Relaxed crystal structures

MgCr5S8 (I-4m2), relaxed in r2SCAN:
{"group": "I-4m2", "cell": {"a": 7.321, "c": 9.638}, "sites": [["Mg", "2a", 0, 0, 0], ["Cr", "2c", 0, 0.5, 0.25], ["Cr", "8i", 0.2509, 0, 0.3752], ["S", "8i", 0.2178, 0, 0.6279], ["S", "8i", 0.2825, 0, 0.1286]]}

MgCrPt2 (P4/mmm), relaxed in r2SCAN:
{"group": "P4/mmm", "cell": {"a": 4.115, "c": 3.581}, "sites": [["Mg", "1a", 0, 0, 0], ["Cr", "1c", 0.5, 0.5, 0], ["Pt", "2e", 0, 0.5, 0.5]]}

MgCr2Pt9 (P4/mmm), relaxed in r2SCAN:
{"group": "P4/mmm", "cell": {"a": 3.901, "c": 11.748}, "sites": [["Mg", "1a", 0, 0, 0], ["Cr", "2g", 0, 0, 0.3355], ["Pt", "1c", 0.5, 0.5, 0], ["Pt", "2h", 0.5, 0.5, 0.3338], ["Pt", "4i", 0, 0.5, 0.1693], ["Pt", "2e", 0, 0.5, 0.5]]}

MgCrPt4 (P4/mmm), relaxed in r2SCAN:
{"group": "P4/mmm", "cell": {"a": 3.957, "c": 11.535}, "sites": [["Mg", "1a", 0, 0, 0], ["Mg", "1c", 0.5, 0.5, 0], ["Cr", "2g", 0, 0, 0.3335], ["Pt", "2h", 0.5, 0.5, 0.3351], ["Pt", "4i", 0, 0.5, 0.1661], ["Pt", "2e", 0, 0.5, 0.5]]}

MgCr2Pt9 (Cmmm), relaxed in r2SCAN:
{"group": "Cmmm", "cell": {"a": 16.587, "b": 5.521, "c": 3.905}, "sites": [["Mg", "2a", 0, 0, 0], ["Cr", "4g", 0.3329, 0, 0], ["Pt", "2b", 0.5, 0, 0], ["Pt", "4g", 0.167, 0, 0], ["Pt", "8q", 0.0844, 0.2524, 0.5], ["Pt", "4f", 0.25, 0.25, 0.5]]}

MgCr2Pt8Cu (P4/mmm), relaxed in r2SCAN:
{"group": "P4/mmm", "cell": {"a": 3.91, "c": 11.511}, "sites": [["Mg", "1a", 0, 0, 0], ["Cu", "1c", 0.5, 0.5, 0], ["Cr", "2g", 0, 0, 0.3311], ["Pt", "2h", 0.5, 0.5, 0.332], ["Pt", "4i", 0, 0.5, 0.1632], ["Pt", "2e", 0, 0.5, 0.5]]}

MgCr2Pd5Pt4 (P4/mmm), relaxed in r2SCAN:
{"group": "P4/mmm", "cell": {"a": 3.905, "c": 11.753}, "sites": [["Mg", "1a", 0, 0, 0], ["Cr", "2g", 0, 0, 0.3337], ["Pd", "1c", 0.5, 0.5, 0], ["Pt", "2h", 0.5, 0.5, 0.3338], ["Pd", "4i", 0, 0.5, 0.1697], ["Pt", "2e", 0, 0.5, 0.5]]}

MgCr4Pd5Pt2 (P4/mmm), relaxed in r2SCAN:
{"group": "P4/mmm", "cell": {"a": 3.915, "c": 11.495}, "sites": [["Mg", "1a", 0, 0, 0], ["Cr", "2g", 0, 0, 0.3354], ["Pd", "1c", 0.5, 0.5, 0], ["Cr", "2h", 0.5, 0.5, 0.3366], ["Pd", "4i", 0, 0.5, 0.1756], ["Pt", "2e", 0, 0.5, 0.5]]}

Mg2Cr8Pd9Pt4Ag (P4/mmm), relaxed in r2SCAN:
{"group": "P4/mmm", "cell": {"a": 5.568, "c": 11.442}, "sites": [["Ag", "1a", 0, 0, 0], ["Pd", "1c", 0.5, 0.5, 0], ["Mg", "2f", 0, 0.5, 0], ["Pd", "8r", 0.251, 0.251, 0.1753], ["Cr", "2g", 0, 0, 0.3361], ["Cr", "2h", 0.5, 0.5, 0.3369], ["Cr", "4i", 0, 0.5, 0.3356], ["Pt", "4k", 0.2499, 0.2499, 0.5]]}

Mg2Cr8Pd9Pt4Cu (P4/mmm), relaxed in r2SCANh:
{"group": "P4/mmm", "cell": {"a": 5.558, "c": 11.372}, "sites": [["Cu", "1a", 0, 0, 0], ["Pd", "1c", 0.5, 0.5, 0], ["Mg", "2f", 0, 0.5, 0], ["Pd", "8r", 0.2478, 0.2478, 0.1684], ["Cr", "2g", 0, 0, 0.3344], ["Cr", "2h", 0.5, 0.5, 0.3331], ["Cr", "4i", 0, 0.5, 0.3326], ["Pt", "4k", 0.25, 0.25, 0.5]]}

Mg2Cr8Pd9Pt4Cd (P4/mmm), relaxed in r2SCANh:
{"group": "P4/mmm", "cell": {"a": 5.604, "c": 11.441}, "sites": [["Cd", "1a", 0, 0, 0], ["Pd", "1c", 0.5, 0.5, 0], ["Mg", "2f", 0, 0.5, 0], ["Pd", "8r", 0.2515, 0.2515, 0.1717], ["Cr", "2g", 0, 0, 0.3354], ["Cr", "2h", 0.5, 0.5, 0.3376], ["Cr", "4i", 0, 0.5, 0.3356], ["Pt", "4k", 0.2494, 0.2494, 0.5]]}

Mg2Cr8Ir4Pd9Ag (P4/mmm), relaxed in r2SCAN:
{"group": "P4/mmm", "cell": {"a": 5.523, "c": 11.399}, "sites": [["Ag", "1a", 0, 0, 0], ["Pd", "1c", 0.5, 0.5, 0], ["Mg", "2f", 0, 0.5, 0], ["Pd", "8r", 0.251, 0.251, 0.1786], ["Cr", "2g", 0, 0, 0.341], ["Cr", "2h", 0.5, 0.5, 0.342], ["Cr", "4i", 0, 0.5, 0.3404], ["Ir", "4k", 0.2498, 0.2498, 0.5]]}

Mg2Cr8Ir4Pd9Ag (P4/mmm), relaxed in r2SCAN:
{"group": "P4/mmm", "cell": {"a": 3.906, "c": 22.79}, "sites": [["Mg", "1a", 0, 0, 0], ["Pd", "1c", 0.5, 0.5, 0], ["Mg", "1b", 0, 0, 0.5], ["Ag", "1d", 0.5, 0.5, 0.5], ["Pd", "4i", 0, 0.5, 0.0892], ["Cr", "2g", 0, 0, 0.1698], ["Cr", "2h", 0.5, 0.5, 0.1706], ["Ir", "4i", 0, 0.5, 0.2497], ["Cr", "2g", 0, 0, 0.3292], ["Cr", "2h", 0.5, 0.5, 0.3292], ["Pd", "4i", 0, 0.5, 0.4106]]}

Mg2Cr8Ir4Pd9Ag (Pm), relaxed in r2SCAN:
{"group": "Pm", "cell": {"a": 4.451, "b": 5.583, "c": 14.074, "beta": 92.09}, "sites": [["Mg", "1a", 0, 0, 0], ["Mg", "1b", 0.483, 0.5, 0.8773], ["Cr", "1a", 0.5, 0, 0.5393], ["Cr", "1a", 0.523, 0, 0.2209], ["Cr", "1a", 0.9594, 0, 0.6604], ["Cr", "1a", 0.9795, 0, 0.343], ["Cr", "1b", 0.5007, 0.5, 0.5393], ["Cr", "1b", 0.5226, 0.5, 0.2211], ["Cr", "1b", 0.9585, 0.5, 0.6611], ["Cr", "1b", 0.9801, 0.5, 0.3429], ["Ir", "2c", 0.0054, 0.2499, 0.5022], ["Ir", "2c", 0.4752, 0.25, 0.3796], ["Pd", "1a", 0.4824, 0, 0.8801], ["Pd", "2c", 0.0191, 0.2493, 0.1793], ["Pd", "2c", 0.4638, 0.2496, 0.7034], ["Pd", "2c", 0.5071, 0.2473, 0.0557], ["Pd", "2c", 0.976, 0.2492, 0.8254], ["Ag", "1b", 0.0009, 0.5, 0.0023]]}
